Relaxed structures: IrLu on amorphous ZrO2

The learned potential PET-MAD made the oxide and the electrode by melting and quenching. DFT then relaxed the atoms toward forces of 0.1 eV/Å.

A periodic stack of oxide and electrode (Ir28Lu27O84Zr42), relaxed in r2SCAN:
181
Lattice="10.5 0 0 0 10.5 0 0 0 25.1914" pbc="T T T"
Zr 3.11 2.446 0.104
Zr 0.93 6.165 0.203
Zr 9.893 2.638 0.867
O 3.117 0.294 0.962
Zr 6.584 1.171 0.97
O 0.499 4.361 0.96
Zr 9.522 9.682 1.023
O 7.426 6.751 1.101
O 5.013 2.618 1.166
O 0.092 7.853 1.173
O 4.51 7.994 1.217
O 0.254 0.771 1.251
O 7.869 3.076 1.376
O 7.658 9.655 1.695
O 4.846 5.574 1.881
O 2.365 2.602 1.98
Zr 6.729 4.679 2.005
O 2.078 6.128 1.982
Zr 1.843 0.194 2.499
Zr 6.941 7.937 2.645
O 2.509 8.786 2.672
O 5.912 0.93 2.896
O 10.17 2.877 2.9
Zr 3.745 7.048 2.979
Zr 1.317 4.27 3.079
O 0.047 9.605 3.139
Zr 4.272 2.603 3.173
Zr 0.828 7.634 3.192
O 7.482 5.956 3.426
O 10.41 5.793 3.486
O 5.965 3.76 3.658
O 3.215 4.179 3.842
O 2.965 1.051 3.91
O 5.388 7.764 3.945
O 8.553 0.844 3.989
O 8.204 8.326 4.093
O 2.39 6.955 4.472
Zr 6.69 0.809 4.837
Zr 9.452 2.544 4.823
Zr 8.878 6.362 4.905
O 0.853 3.531 5.006
O 10.498 7.789 5.105
Zr 9.558 9.726 5.149
O 4.882 1.995 5.211
O 8.901 4.464 5.548
O 2.034 9.614 5.587
O 5.266 9.885 5.569
Zr 3.509 0.373 5.737
O 7.42 2.485 5.741
O 10.368 1.016 5.804
Zr 5.73 3.778 5.919
O 5.465 5.775 5.977
Zr 5.757 7.857 6.054
O 7.797 10.076 6.119
Zr 1.777 7.789 6.424
Zr 1.84 3.743 6.725
O 3.962 7.78 6.912
O 3.927 3.778 7.043
O 2.578 1.564 7.083
O 2.05 5.765 7.212
Ir 8.3 7.182 7.456
Lu 8.602 4.398 7.682
Lu 0.615 0.737 7.818
Lu 4.193 5.777 7.864
Ir 10.481 8.462 8.237
Lu 7.842 9.8 8.205
Lu 3.7 2.305 8.859
Ir 0.438 3.25 8.869
Lu 0.971 5.933 9.184
Ir 6.463 3.76 9.286
Ir 6.117 1.058 9.374
Ir 8.515 2.035 9.377
Lu 6.846 6.623 9.744
Ir 5.278 8.898 9.882
Lu 2.263 8.902 10.052
Ir 10.167 10.175 10.255
Ir 3.72 6.576 10.415
Ir 9.364 7.599 10.536
Ir 2.05 1.089 10.789
Ir 1.792 3.888 11.005
Ir 10.244 2.115 11.22
Lu 9.068 4.588 11.245
Lu 7.546 9.874 11.315
Lu 4.588 4.159 11.422
Lu 4.617 0.513 11.607
Ir 6.907 2.468 11.606
Lu 5.09 7.725 12.516
Ir 7.962 6.958 12.607
Lu 2.103 6.183 12.676
Ir 2.439 9.678 12.749
Lu 10.235 9.045 12.912
Ir 0.446 3.964 13.291
Lu 8.784 2.017 13.522
Lu 2.378 2.057 13.494
Ir 6.647 0.1 13.812
Ir 5.192 2.205 13.83
Lu 6.811 4.677 13.798
Ir 4.121 4.581 14.272
Lu 9.815 6.059 14.492
Ir 1.544 7.902 14.826
Lu 4.146 9.927 14.805
Ir 3.865 6.977 14.878
Lu 7.158 8.142 15.049
Ir 0.968 10.465 14.97
Ir 8.867 0.041 15.357
Ir 0.308 2.412 15.454
Ir 8.405 3.541 15.846
Ir 3.947 2.473 16.201
Lu 1.879 4.534 16.206
Lu 6.618 1.479 16.403
Ir 7.962 5.966 16.575
Lu 5.369 4.626 16.771
Lu 10.12 8.545 16.762
Lu 2.236 0.687 17.292
Lu 9.697 1.519 17.777
O 4.681 6.152 18.122
O 0.362 10.172 18.291
O 1.31 5.15 18.398
O 7.636 1.383 18.567
Zr 9.527 5.534 18.574
Zr 6.557 6.927 18.587
O 3.853 0.227 18.776
O 5.667 3.673 18.758
O 10.097 7.459 18.771
O 6.771 8.897 18.826
O 1.732 2.066 18.965
O 9.531 3.305 19.113
Zr 4.067 2.386 19.158
O 2.299 8.196 19.222
Zr 3.102 6.334 19.35
Zr 7.394 3.28 19.65
O 7.649 5.455 19.615
Zr 1.072 3.65 19.942
Zr 0.353 8.914 19.853
Zr 7.1 10.428 19.977
O 3.15 4.261 20.118
O 4.702 7.53 20.229
Zr 3.584 9.573 20.322
O 5.904 1.748 20.378
O 9.033 9.81 20.358
O 10.292 5.119 20.787
O 5.471 9.82 21.205
O 3.419 1.029 21.26
O 1.716 9.66 21.281
O 2.61 6.474 21.398
O 7.839 3.302 21.722
O 1.544 3.146 21.901
O 10.413 7.998 21.924
O 7.469 0.429 22.139
Zr 5.454 7.746 22.119
O 4.654 3.254 22.273
O 7.416 8.153 22.31
Zr 5.231 1.206 22.363
Zr 2.985 4.636 22.366
Zr 9.009 9.386 22.424
O 10.108 0.679 22.67
Zr 9.749 5.048 22.709
O 4.846 5.759 22.699
O 3.804 8.765 22.703
Zr 1.768 0.934 22.777
O 7.76 5.681 22.808
Zr 1.831 7.91 22.768
Zr 6.294 4.225 23.074
Zr 8.49 1.858 23.21
O 1.198 5.687 23.303
O 3.665 1.093 23.758
O 6.514 2.288 23.84
O 1.762 9.652 23.929
O 9.48 3.453 23.963
O 5.678 7.62 24.211
Zr 7.751 7.098 24.343
O 1.354 2.095 24.429
O 9.596 6.236 24.447
O 8.879 8.854 24.418
O 3.318 4.421 24.529
O 2.708 7.266 24.617
O 6.24 4.958 24.944
Zr 3.864 9.391 24.914
O 5.619 10.409 24.937
Zr 4.515 6.163 25.139
O 8.575 1.032 25.153

A periodic stack of oxide and electrode (Ir28Lu27O84Zr42), relaxed in r2SCAN:
181
Lattice="10.5 0 0 0 10.5 0 0 0 25.2304" pbc="T T T"
Zr 7.137 1.074 0.094
O 0.862 2.463 0.055
O 8.393 7.213 0.055
O 5.796 9.881 0.054
O 8.26 9.844 0.215
Zr 2.387 3.622 0.344
O 3.391 1.563 0.493
Zr 7.086 5.512 0.542
O 3.318 5.705 0.71
Zr 9.696 3.127 0.866
O 0.544 4.876 0.852
O 0.359 7.412 1.327
Zr 2.057 8.716 1.583
Zr 9.292 8.816 1.594
O 5.891 1.357 1.833
O 8.38 1.74 1.758
O 0.572 9.994 1.92
O 8.553 4.693 2.011
O 3.59 9.98 2.238
O 3.267 3.508 2.328
O 6.012 5.005 2.267
Zr 3.934 1.551 2.518
Zr 4.139 5.83 2.646
O 0.19 2.897 2.788
Zr 10.283 5.841 2.798
O 8.514 7.335 2.811
O 2.881 7.638 3.089
O 5.404 7.396 3.179
O 8.881 10.035 3.167
O 1.713 5.368 3.273
Zr 7.266 0.949 3.369
O 2.08 1.331 3.524
Zr 10.484 0.907 3.596
O 6.421 9.642 3.631
Zr 7.414 4.364 3.731
Zr 4.45 9.059 3.88
Zr 1.734 3.495 4.147
O 6.351 2.694 4.189
O 0.244 7.13 4.301
Zr 7.408 7.992 4.434
O 4.499 0.68 4.518
O 9.33 4.839 4.486
O 8.778 1.757 4.554
O 3.874 5.584 4.641
O 6.832 5.855 4.864
Zr 2.107 6.881 5.03
O 0.526 10.183 5.208
O 3.288 2.823 5.297
O 3.018 9.014 5.387
O 0.639 2.219 5.472
Zr 2.397 0.754 5.676
O 1.381 4.942 5.8
O 5.67 8.111 5.857
O 8.031 9.59 5.856
O 8.674 7.333 5.967
Zr 5.239 2.034 6.074
Zr 5.228 6.055 6.185
Zr 9.955 5.801 6.269
Zr 9.197 2.175 6.539
O 5.217 4.043 6.648
Zr 9.888 9.113 6.572
O 0.789 7.458 6.697
O 3.304 6.687 6.835
O 7.182 2.304 6.877
Lu 2.953 4.161 7.22
O 9.449 4.079 7.35
Lu 3.911 8.859 7.474
O 9.592 0.535 7.604
Lu 7.014 8.614 7.6
Ir 3.54 1.086 7.96
Lu 6.524 3.699 8.51
Ir 4.625 6.195 8.785
Lu 1.419 7.282 8.825
Ir 5.749 0.041 9.129
Ir 9.171 7.704 9.222
Lu 1.333 2.217 9.489
Lu 9.782 4.828 9.521
Ir 7.146 6.229 9.494
Ir 2.15 9.81 9.528
Lu 8.657 0.109 9.631
Ir 4.232 2.849 9.718
Ir 2.258 4.881 9.812
Lu 5.413 8.208 10.486
Ir 9.329 2.418 10.806
Ir 0.049 8.871 11.021
Lu 3.769 0.694 11.288
Lu 4.795 5.068 11.361
Ir 7.648 4.713 11.546
Ir 0.726 0.721 11.584
Lu 6.596 2.246 11.575
Ir 0.866 5.976 11.791
Ir 6.629 10.099 11.857
Ir 2.191 3.538 11.98
Lu 2.482 8.156 12.013
Lu 8.6 7.21 12.241
Lu 9.988 3.768 13.047
Ir 4.868 7.239 13.098
Lu 8.952 0.149 13.393
Ir 4.317 2.947 13.417
Ir 0.312 8.456 13.704
Lu 2.738 5.471 13.946
Lu 1.821 1.499 13.975
Ir 6.884 8.582 14.009
Ir 7.554 2.644 14.216
Lu 6.528 5.209 14.239
Lu 5.345 0.555 14.31
Ir 10.356 6.125 14.625
Ir 2.828 9.354 14.569
Ir 9.877 1.99 15.403
Ir 8.915 4.473 15.788
Ir 0.371 10.119 15.753
Lu 4.875 8.089 15.899
Ir 3.832 2.869 15.987
Lu 8.754 8.149 15.957
Ir 7.235 0.021 16.161
Lu 1.639 7.501 16.263
Lu 1.185 3.863 16.418
Ir 3.573 5.371 16.626
Lu 2.928 0.445 16.843
Lu 6.538 2.615 16.877
O 4.63 9.195 17.783
Lu 9.258 0.867 17.884
Zr 9.258 4.779 18.337
O 8.604 9.103 18.318
O 0.773 4.528 18.424
O 1.647 7.678 18.442
O 8.41 2.776 18.6
Zr 6.601 9.487 18.734
O 5.701 2.774 18.88
Zr 2.522 5.739 18.927
O 3.018 0.586 19.198
Zr 3.746 2.633 19.174
O 9.528 6.721 19.159
Zr 10.393 8.617 19.174
Zr 3.303 8.891 19.269
O 10.196 0.203 19.776
O 3.908 7.09 19.904
O 7.917 4.888 19.991
O 6.74 7.696 19.989
O 3.465 4.395 20.133
O 7.12 0.398 20.213
Zr 7.181 2.965 20.296
O 4.892 9.474 20.504
O 1.66 9.071 20.626
O 2.204 2.481 20.844
O 1.423 5.945 20.928
Zr 8.359 6.693 20.974
O 9.607 8.434 21.15
Zr 1.911 0.597 21.3
O 5.364 2.273 21.384
O 8.673 2.133 21.489
Zr 5.192 7.519 21.494
Zr 9.144 0.124 21.558
Zr 5.732 0.298 21.883
Zr 2.106 4.299 21.945
Zr 1.195 7.571 22.149
O 7.074 4.051 22.199
O 0.349 0.4 22.464
O 9.492 5.867 22.549
O 7.057 7.259 22.504
O 3.148 7.784 22.493
O 3.464 0.397 22.595
O 0.421 3.581 22.573
O 4.673 5.686 22.682
O 7.527 10.19 22.839
Zr 8.987 3.656 22.912
O 5.253 8.998 23.041
Zr 5.32 3.588 23.13
O 1.733 5.909 23.628
O 3.253 3.619 23.664
O 5.609 1.479 23.841
O 0.216 8.06 23.808
Zr 3.73 6.752 24.205
Zr 6.992 8.507 24.205
O 8.585 2.226 24.41
Zr 4.046 0.021 24.537
Zr 10.285 6.27 24.564
O 8.837 4.679 24.755
O 6.144 4.021 24.867
O 5.731 6.949 25.038
O 3.065 8.688 25.075

A periodic stack of oxide and electrode (Ir28Lu27O84Zr42), relaxed in r2SCAN:
181
Lattice="10.5 0 0 0 10.5 0 0 0 25.2838" pbc="T T T"
O 2.969 2.017 0.08
O 9.504 3.274 0.203
Zr 7.614 2.321 0.263
Zr 4.052 4.065 0.295
O 1.544 7.937 0.273
O 5.773 5.256 0.374
O 5.484 2.241 0.527
O 9.669 8.967 0.58
O 0.774 0.724 0.801
O 8.4 0.596 0.967
O 8.246 5.806 0.981
O 3.152 5.716 1.218
O 3.2 10.043 1.243
O 0.285 5.697 1.288
O 5.942 10.244 1.264
O 5.017 7.778 1.485
O 1.294 3.251 1.677
Zr 3.031 7.924 1.696
O 7.578 8.22 1.823
Zr 9.627 7.341 1.936
Zr 6.496 6.461 1.998
Zr 2.523 1.54 2.127
O 7.388 3.375 2.099
Zr 9.493 4.173 2.111
Zr 9.904 0.184 2.324
O 3.869 3.378 2.28
O 9.682 2.197 2.829
Zr 2.151 4.808 2.832
Zr 5.729 2.349 2.989
O 1.872 6.924 3.095
Zr 5.609 9.321 3.149
O 8.906 5.962 3.283
O 10.127 8.764 3.275
O 1.258 0.554 3.41
O 4.13 0.851 3.424
O 6.779 0.745 3.641
O 3.699 8.706 3.627
O 6.012 7.202 3.764
O 0.301 4.399 3.894
O 2.319 2.615 4.318
O 9.418 0.348 4.517
O 3.208 5.227 4.568
Zr 0.093 2.35 4.667
O 5.521 3.264 4.665
Zr 2.716 7.298 4.972
Zr 2.651 0.492 5.053
O 6.396 9.28 5.167
O 7.274 5.372 5.268
Zr 9.491 5.57 5.319
Zr 10.236 9.002 5.433
O 1.81 9.158 5.445
Zr 7.591 0.36 5.541
O 9.044 3.341 5.505
O 8.785 7.558 5.519
Zr 3.705 3.58 5.741
O 0.836 6.613 5.782
Zr 6.622 7.222 5.817
O 4.409 7.331 6.067
O 1.004 1.228 6.16
O 3.701 1.475 6.502
Zr 7.171 3.869 6.598
O 6.967 1.733 6.838
O 8.924 9.857 6.75
O 2.163 3.949 6.995
O 5.128 3.748 7.302
Lu 1.179 5.722 7.921
Lu 5.219 1.393 8.124
Lu 1.616 2.173 8.143
Ir 8.824 5.205 8.093
Lu 4.305 7.952 8.1
Lu 8.863 8.595 8.449
Ir 6.788 6.75 8.466
Ir 1.25 8.444 8.888
Lu 4.84 4.691 9.281
Ir 6.219 9.359 9.433
Ir 10.275 3.94 9.662
Ir 2.822 6.773 10.021
Lu 8.612 1.793 10.195
Ir 3.797 2.229 10.283
Ir 2.147 4.175 10.485
Ir 10.45 9.901 10.475
Lu 2.937 9.996 10.496
Lu 7.928 5.286 10.75
Ir 1.124 1.806 11.024
Ir 6.222 3.012 11.066
Ir 5.522 0.435 11.227
Lu 5.157 7.605 11.338
Lu 0.452 7.365 11.58
Lu 8.063 9.318 11.607
Ir 3.233 5.453 12.32
Ir 9.669 0.946 12.63
Lu 10.361 3.724 12.757
Ir 1.506 10.135 12.756
Lu 3.12 2.123 13.026
Ir 8.407 6.978 12.974
Lu 5.731 4.803 13.158
Ir 4.358 9.964 13.232
Lu 7.154 1.624 13.409
Lu 2.852 7.6 13.989
Ir 1.848 4.815 14.328
Ir 0.16 6.635 14.458
Lu 6.522 8.598 14.506
Lu 10 9.419 14.573
Ir 9.335 2.723 15.148
Lu 8.237 5.421 15.238
Ir 2.351 10.422 15.154
Ir 1.765 2.48 15.449
Ir 6.411 3.271 15.438
Ir 5.524 6.275 15.551
Ir 7.807 0.077 15.932
Lu 5.06 0.846 15.97
Lu 3.887 4.261 16.211
Ir 4.253 8.664 16.184
Ir 10.476 0.641 16.797
Lu 0.381 4.411 16.92
Lu 1.498 8.309 16.932
Lu 8.174 2.24 17.458
Ir 9.218 8.832 17.659
Lu 6.55 7.348 17.811
Lu 2.275 1.391 17.884
O 1.35 6.17 18.056
O 4.504 1.15 18.393
O 3.928 4.188 18.465
Zr 4.217 9.382 18.659
O 2.185 9.588 18.675
O 7.064 3.188 18.978
O 9.69 4.559 19.008
O 6.151 9.094 19.147
Zr 2.926 5.842 19.394
Zr 10.233 6.8 19.406
O 4.31 7.305 19.433
Zr 5.115 2.859 19.456
Zr 0.369 10.058 19.541
O 6.809 6.036 19.561
Zr 7.981 9.482 19.808
O 1.532 1.495 20.017
Zr 0.312 3.125 20.18
O 9.214 0.566 20.44
O 1.615 7.293 20.39
Zr 7.946 4.542 20.47
O 1.684 4.49 20.581
O 9.621 8.471 20.68
O 3.868 9.987 20.955
O 4.088 5.33 21.096
O 9.313 6.032 21.069
Zr 5.61 6.671 21.131
O 3.971 2.489 21.157
O 6.224 3.637 21.18
O 6.707 0.778 21.439
O 9.161 3.013 21.425
O 1.239 9.909 21.444
O 7.042 8.408 21.529
Zr 2.632 0.905 21.873
Zr 2.32 8.21 22.073
Zr 5.501 9.727 22.201
O 7.121 5.855 22.305
O 4.416 7.893 22.254
Zr 8.721 1.053 22.367
Zr 2.801 4.325 22.412
Zr 8.882 7.545 22.484
Zr 5.79 2.495 22.722
O 1.699 2.575 22.718
O 2.301 6.271 22.961
O 4.465 0.939 23.139
O 0.437 7.954 23.209
O 8.955 9.628 23.292
O 4.44 3.845 23.556
O 2.392 9.94 23.614
O 10.325 1.18 23.7
O 9.56 5.88 23.831
O 7.226 1.086 23.9
O 7.22 3.553 23.874
O 5.643 9.428 24.193
O 7.599 7.595 24.253
Zr 7.534 5.509 24.351
Zr 0.411 9.731 24.352
O 1.94 4.364 24.5
Zr 0.941 6.247 24.541
Zr 0.924 2.532 24.848
Zr 4.473 0.339 25.2
Zr 7.476 9.395 25.272

A periodic stack of oxide and electrode (Ir28Lu27O84Zr42), relaxed in r2SCAN:
181
Lattice="10.5 0 0 0 10.5 0 0 0 25.3554" pbc="T T T"
Zr 3.26 9.468 0.023
Zr 0.057 7.413 0.097
O 7.893 0.323 0.189
O 2.179 6.028 0.212
Zr 7.17 8.92 0.167
O 8.492 3.314 0.279
O 5.911 4.143 0.262
Zr 7.552 5.538 0.311
Zr 6.751 2.178 0.422
Zr 4.206 5.683 0.821
O 10.23 1.51 1.067
O 8.448 7.487 1.187
O 3.881 7.942 1.184
O 2.495 0.202 1.338
O 0.484 3.947 1.27
O 10.378 9.305 1.376
O 3.303 4.045 1.644
O 5.241 1.582 1.669
O 6.113 9.252 1.946
O 5.838 6.249 2.014
O 0.418 6.807 2.06
O 8.151 4.849 2.209
Zr 9.31 3.13 2.329
O 7.618 2.001 2.351
Zr 0.86 0.399 2.462
Zr 1.623 5.175 2.485
Zr 3.952 2.474 2.97
O 3.32 6.282 3.103
Zr 4.812 7.953 3.073
Zr 9.519 8.06 3.079
Zr 6.567 0.383 3.203
O 8.437 9.811 3.417
O 2.135 1.651 3.579
Zr 6.76 5.257 3.598
O 10.097 1.714 3.68
O 5.222 3.933 3.754
O 10.468 4.319 3.762
O 0.418 9.567 4.019
O 8.077 6.913 4.124
O 4.841 1.026 4.165
O 3.445 8.95 4.227
O 2.506 4.05 4.276
O 6.026 9.178 4.494
O 0.103 7.054 4.731
O 5.527 6.561 4.758
Zr 0.912 2.798 4.933
O 7.516 1.25 5
O 7.87 4.206 4.988
Zr 9.233 0.268 5.159
Zr 3.916 5.219 5.171
Zr 1.772 8.35 5.185
Zr 9.514 5.493 5.459
Zr 7.084 7.93 5.849
Zr 4.486 10.164 5.866
O 2.694 6.561 6.042
O 10.426 1.535 6.207
Zr 6.677 2.813 6.168
O 8.693 9.127 6.226
O 4.788 3.878 6.383
O 0.164 4.157 6.406
O 5.373 1.223 6.769
O 8.29 6.449 6.782
O 5.607 8.732 6.961
Ir 2.143 9.875 7.272
Lu 10.094 2.685 8.069
Lu 2.492 7.309 8.08
Lu 4.542 2.55 8.224
Lu 9.805 9.176 8.24
Ir 7.275 3.087 8.622
Ir 7.894 0.656 8.792
Ir 2.218 1.4 8.809
Lu 8.003 5.78 8.817
Lu 5.657 8.8 9.093
Ir 5.266 5.505 9.327
Ir 8.097 8.624 10.228
Lu 2.748 4.602 10.336
Ir 10.481 4.66 10.371
Ir 3.763 7.268 10.429
Ir 0.963 7.091 10.478
Lu 2.048 9.681 10.498
Ir 0.833 2.291 10.62
Ir 9.565 0.4 10.695
Ir 5.705 3.426 10.826
Lu 6.656 0.547 11.259
Ir 8.918 6.436 11.293
Lu 8.552 3.216 11.479
Lu 3.641 1.748 11.771
Lu 6.046 6.283 11.839
Ir 4.568 9.226 11.913
Lu 10.169 8.605 12.545
Ir 0.725 0.722 12.677
Ir 3.795 4.513 12.819
Ir 7.448 8.646 12.791
Lu 2.546 6.954 12.919
Lu 1.129 3.664 13.321
Lu 6.13 3.268 13.699
Ir 5.54 0.543 13.859
Lu 8.572 5.752 13.958
Lu 8.436 0.453 14.126
Lu 2.83 10.196 14.171
Ir 8.878 3.094 14.259
Lu 5.592 8.422 14.613
Ir 3.612 2.278 14.754
Ir 5.984 5.783 15.001
Ir 0.559 1.472 15.107
Ir 8.731 8.212 15.118
Ir 0.502 6.768 15.199
Lu 3.419 4.99 15.498
Ir 2.793 7.82 15.503
Ir 0.205 4.366 15.918
Ir 7.228 4.028 16.41
Lu 0.351 9.462 16.444
Lu 5.913 1.52 16.575
Ir 8.012 10.024 16.788
Lu 9.255 2.137 17.07
Lu 2.072 2.308 17.065
Lu 8.887 6.21 17.22
Lu 4.498 7.945 17.666
O 0.659 9.426 18.641
O 0.411 2.237 18.687
O 6.243 1.746 18.826
O 10.452 6.418 18.776
O 5.219 9.628 18.811
O 2.957 1.251 18.998
Zr 6.846 3.739 18.965
O 2.882 7.363 19.021
O 5.362 6.685 19.12
Zr 7.292 10.492 19.102
O 7.946 5.618 19.258
O 4.747 4.136 19.415
Zr 10.493 4.351 19.436
O 2.114 4.414 19.566
Zr 1.001 7.761 19.749
Zr 0.635 0.633 19.89
O 8.747 3.165 19.928
Zr 3.354 2.903 20.183
Zr 3.797 5.89 20.196
O 7.69 8.738 20.175
Zr 3.994 10.271 20.21
Zr 6.994 6.906 20.34
O 9.198 0.528 20.405
O 2.141 9.659 20.736
O 10.43 5.258 21.187
O 1.584 1.958 21.265
O 4.276 1.411 21.387
O 6.938 0.501 21.506
O 6.617 3.483 21.457
O 2.412 6.904 21.52
O 0.013 8.654 21.489
O 5.384 6.346 21.648
Zr 8.216 2.164 21.79
O 4.736 9.206 21.799
O 3.573 4.23 21.909
O 8.158 7.086 22.052
Zr 8.534 9.329 22.063
Zr 1.839 8.715 22.62
Zr 9.301 5.598 22.796
Zr 5.426 0.48 22.992
O 9.179 0.511 23.034
O 9.382 3.462 22.97
Zr 2.468 2.005 23.106
Zr 5.631 3.951 23.157
Zr 5.298 7.639 23.2
O 6.815 9.133 23.296
O 2.949 0.001 23.368
Zr 2.416 5.662 23.416
O 0.669 6.819 23.445
O 6.801 2.076 23.643
O 7.314 5.088 23.613
O 4.363 2.311 23.821
O 1.612 3.873 23.809
O 3.351 7.853 23.783
O 4.381 5.542 24.054
O 0.817 1.472 24.178
O 9.116 8.664 24.343
O 1.18 9.115 24.585
Zr 10.42 3.201 24.808
O 5.146 9.959 24.801
Zr 9.934 0.019 24.908
O 9.535 5.63 24.893
O 6.263 7.142 24.945

A periodic stack of oxide and electrode (Ir28Lu27O84Zr42), relaxed in r2SCAN:
181
Lattice="10.5 0 0 0 10.5 0 0 0 24.6379" pbc="T T T"
Zr 5.288 0.955 0.029
Zr 2.145 2.667 0.201
Zr 7.228 8.493 0.225
Zr 2.715 7.947 0.275
O 8.256 6.514 0.37
Zr 7.663 3.318 0.509
Zr 10.136 10.45 0.856
O 3.486 4.094 0.959
Zr 10.191 5.707 0.978
O 3.515 1.333 1.101
O 6.311 10.15 1.225
O 8.775 1.523 1.277
O 1.003 4.123 1.416
O 1.432 6.765 1.417
O 6.186 4.622 1.528
O 3.991 6.586 1.507
O 0.996 1.58 1.625
O 6.259 2.067 1.687
O 3.522 9.201 1.657
O 6.438 7.603 1.927
O 8.677 9.354 1.924
O 8.9 4.297 1.973
Zr 2.579 5.331 2.454
O 9.508 6.806 2.518
Zr 2.507 0.42 2.687
Zr 7.46 0.422 2.674
Zr 7.494 6.047 2.666
O 0.655 9.69 2.677
Zr 0.054 2.871 3.028
Zr 4.656 8.114 3.078
Zr 5.57 3.219 3.241
O 3.953 1.723 3.657
Zr 9.816 8.416 3.691
O 5.994 9.612 3.705
O 3.972 4.385 3.836
O 3.041 6.954 3.922
O 9.106 1.899 4
O 1.195 4.368 3.976
O 7.09 4.382 3.989
O 1.392 1.685 4.138
O 6.512 1.588 4.215
O 5.84 6.626 4.171
O 3.263 9.776 4.194
O 8.197 7.067 4.513
O 8.493 9.802 4.555
O 0.559 7.39 4.973
Zr 2.764 2.927 5.111
Zr 4.85 0.41 5.192
Zr 6.843 8.471 5.375
Zr 4.2 6.098 5.489
O 4.755 8.349 5.496
Zr 2.236 8.52 5.599
Zr 8.072 1.331 5.655
Zr 7.446 5.287 5.812
O 4.724 2.367 5.957
O 2.812 4.635 6.23
Zr 0.806 5.518 6.18
O 6.645 10.416 6.283
O 0.676 3.238 6.545
O 7.614 3.169 6.459
O 0.812 9.666 6.527
O 5.576 5.022 6.586
O 9.274 5.349 6.636
O 7.125 7.135 6.918
Zr 0.881 1.161 6.985
O 9.247 1.236 7.333
Ir 3.429 1.348 7.366
Ir 2.691 6.987 7.549
Lu 5.774 3.08 7.833
Lu 9.302 3.565 8.065
Lu 2.446 3.839 8.442
Lu 5.523 6.416 8.416
Lu 8.665 6.752 8.61
Lu 0.986 8.837 8.636
Ir 0.728 5.835 8.968
Lu 8.371 0.248 9.112
Ir 1.805 0.963 9.354
Lu 4.556 9.933 9.474
Ir 7.177 4.556 9.844
Ir 6.802 8.348 9.908
Ir 6.306 1.671 10.222
Ir 0.319 2.968 10.248
Ir 4.574 4.459 10.162
Lu 2.92 6.745 10.421
Ir 9.523 8.631 10.6
Ir 9.625 5.322 10.902
Ir 10.394 0.476 11.124
Ir 2.035 9.306 11.144
Lu 3.592 2.128 11.253
Lu 8.453 2.663 11.691
Lu 6.455 6.513 11.902
Lu 7.228 9.998 11.943
Ir 5.951 3.684 12.312
Ir 4.352 10.132 12.261
Ir 3.673 5.129 12.508
Lu 0.491 7.362 12.51
Lu 0.846 4.089 12.819
Ir 8.461 5.021 13.15
Ir 9.544 0.91 13.528
Lu 3.597 7.771 13.462
Lu 1.779 0.145 13.611
Ir 3.156 2.848 13.977
Lu 5.5 1.378 14.086
Ir 6.103 8.762 14.163
Lu 8.939 8.969 14.506
Lu 5.435 4.51 14.817
Ir 2.463 5.628 14.808
Ir 7.228 6.587 14.847
Ir 0.712 2.346 14.905
Ir 10.003 6.223 14.958
Ir 1.272 8.222 15.164
Ir 3.721 9.72 15.468
Ir 8.052 1.187 15.646
Lu 8.909 3.751 15.758
Lu 4.56 7.09 16.524
Lu 0.175 0.311 16.679
Lu 2.942 2.76 16.72
Lu 6.237 9.984 16.695
Ir 5.791 2.411 16.816
Lu 1.33 5.944 17.216
Lu 8.361 7.016 17.191
O 6.297 8.069 17.684
O 2.01 1.018 17.779
Zr 2.798 9.499 17.884
O 1.543 3.915 18.093
O 8.543 3.923 18.096
O 4.729 5.595 18.113
O 2.909 7.314 18.195
Zr 8.066 1.681 18.303
Zr 6.281 4.312 18.499
O 10.025 1.307 18.568
O 10.202 6.521 18.63
O 0.841 9.224 18.584
O 6.93 0.007 18.811
O 7.517 6.217 19.108
O 4.298 9.982 19.129
Zr 1.162 2.297 19.26
Zr 5.106 1.308 19.441
Zr 6.738 8.408 19.598
O 3.254 2.28 19.683
Zr 9.183 5.062 19.745
O 6.835 2.653 19.811
Zr 3.77 6.105 19.821
Zr 0.256 8.082 20.052
O 8.707 8.618 20.167
O 5.233 4.606 20.42
O 10.343 3.495 20.51
O 5.105 7.44 20.623
O 2.018 7.215 20.838
O 2.584 4.718 20.859
O 6.483 9.629 21.207
O 1.368 1.553 21.326
O 10.039 6.269 21.291
O 7.998 4.621 21.403
O 5.023 1.892 21.457
Zr 3.196 2.852 21.688
O 0.169 9.422 21.721
O 8.761 1.232 21.865
Zr 6.247 3.537 21.88
Zr 8.494 9.754 21.987
Zr 1.485 5.783 22.253
Zr 10.123 2.582 22.361
Zr 5.136 8.527 22.401
O 7.617 7.773 22.715
Zr 1.657 10.421 22.767
Zr 8.507 5.969 22.933
O 4.435 4.034 22.952
O 3.277 9.122 22.987
O 1.528 3.702 23.053
O 3.126 1.464 23.318
O 6.749 4.857 23.606
O 2.927 6.351 23.575
O 6.003 9.898 23.579
O 10.496 6.199 23.695
O 0.437 1.267 23.814
O 6.519 2.26 23.754
O 9.194 3.789 23.806
O 5.375 7.354 24.027
O 8.846 9.653 24.025
Zr 4.86 5.353 24.508
O 1.218 9.381 24.545
